Relaxed surfaces of ErAuPb (F-43m)

Miller indices refer to the conventional cell with roughly a = 6.7 Å. A slab's termination, or an adsorbate's site, needn't be the most stable one. Unless it was free, the lattice is the bulk crystal's, which may come from another functional.

A (100) slab with AuPb4 beyond the crystal's formula (3 Au, 2 Er and 6 Pb atoms), relaxed in r2SCAN:
11
Lattice="4.7642 0 0 0 4.7642 0 0 0 25.3864" pbc="T T F"
Pb 2.382 2.382 7.401
Pb 0 0 7.579
Au 0 2.382 9.344
Pb 0 0 11.027
Er 2.382 2.382 10.958
Au 2.382 0 12.693
Er 0 0 14.428
Pb 2.382 2.382 14.36
Au 0 2.382 16.042
Pb 2.382 2.382 17.807
Pb 0 0 17.986

A (100) slab with ErPb3 beyond the crystal's formula (3 Au, 4 Er and 6 Pb atoms), relaxed in r2SCAN:
13
Lattice="4.7642 0 0 0 4.7642 0 0 0 28.7552" pbc="T T F"
Pb 0 2.382 7.175
Pb 0 0 9.227
Er 2.382 2.382 9.381
Au 2.382 0 11
Er 0 0 12.684
Pb 2.382 2.382 12.701
Au 0 2.382 14.378
Pb 0 0 16.054
Er 2.382 2.382 16.072
Au 2.382 0 17.755
Er 0 0 19.374
Pb 2.382 2.382 19.529
Pb 0 2.382 21.581

A (100) slab with Pb4 beyond the crystal's formula (6 Au, 6 Er and 10 Pb atoms), relaxed in r2SCAN:
22
Lattice="6.7376 0 0 0 6.7376 0 0 0 25.3864" pbc="T T F"
Pb 3.369 0 7.475
Pb 0 3.369 7.469
Pb 0 0 7.63
Er 3.369 3.369 7.679
Au 1.726 1.728 9.324
Au 5.011 5.01 9.324
Pb 0 0 11.016
Er 3.369 0 10.969
Er 0 3.369 10.964
Pb 3.369 3.369 11.061
Au 5.053 1.681 12.693
Au 1.684 5.057 12.693
Pb 0 3.369 14.325
Er 0 0 14.417
Pb 3.369 0 14.37
Er 3.369 3.369 14.422
Au 1.642 1.728 16.062
Au 5.095 5.01 16.062
Er 0 3.369 17.707
Pb 3.369 0 17.756
Pb 0 0 17.912
Pb 3.369 3.369 17.918

A (100) slab with ErPb beyond the crystal's formula (3 Au, 4 Er and 4 Pb atoms), relaxed in r2SCAN:
11
Lattice="4.7642 0 0 0 4.7642 0 0 0 25.3864" pbc="T T F"
Pb 2.382 2.382 7.482
Er 0 0 7.723
Au 0 2.382 9.328
Pb 0 0 11.03
Er 2.382 2.382 10.987
Au 2.382 0 12.693
Er 0 0 14.4
Pb 2.382 2.382 14.356
Au 0 2.382 16.058
Er 2.382 2.382 17.663
Pb 0 0 17.904

A (100) slab (8 Au, 8 Er and 8 Pb atoms), relaxed in r2SCAN:
24
Lattice="6.7376 0 0 0 6.7376 0 0 0 28.7552" pbc="T T F"
Au 1.684 5.053 8.14
Pb 3.517 0.148 9.14
Pb 6.59 3.221 9.14
Er 6.657 0.081 9.441
Er 3.45 3.288 9.441
Au 1.684 1.684 11.021
Au 5.053 5.053 11.021
Pb 6.735 0.003 12.718
Er 0.003 3.372 12.667
Pb 3.371 3.366 12.718
Er 3.366 6.735 12.667
Au 5.053 1.684 14.378
Au 1.684 5.053 14.378
Pb 3.371 0.003 16.037
Pb 6.735 3.366 16.037
Er 3.366 3.372 16.089
Er 0.003 6.735 16.089
Au 1.684 1.684 17.734
Au 5.053 5.053 17.734
Er 3.45 0.081 19.314
Er 6.657 3.288 19.314
Pb 6.59 0.148 19.615
Pb 3.517 3.221 19.615
Au 1.684 5.053 20.616
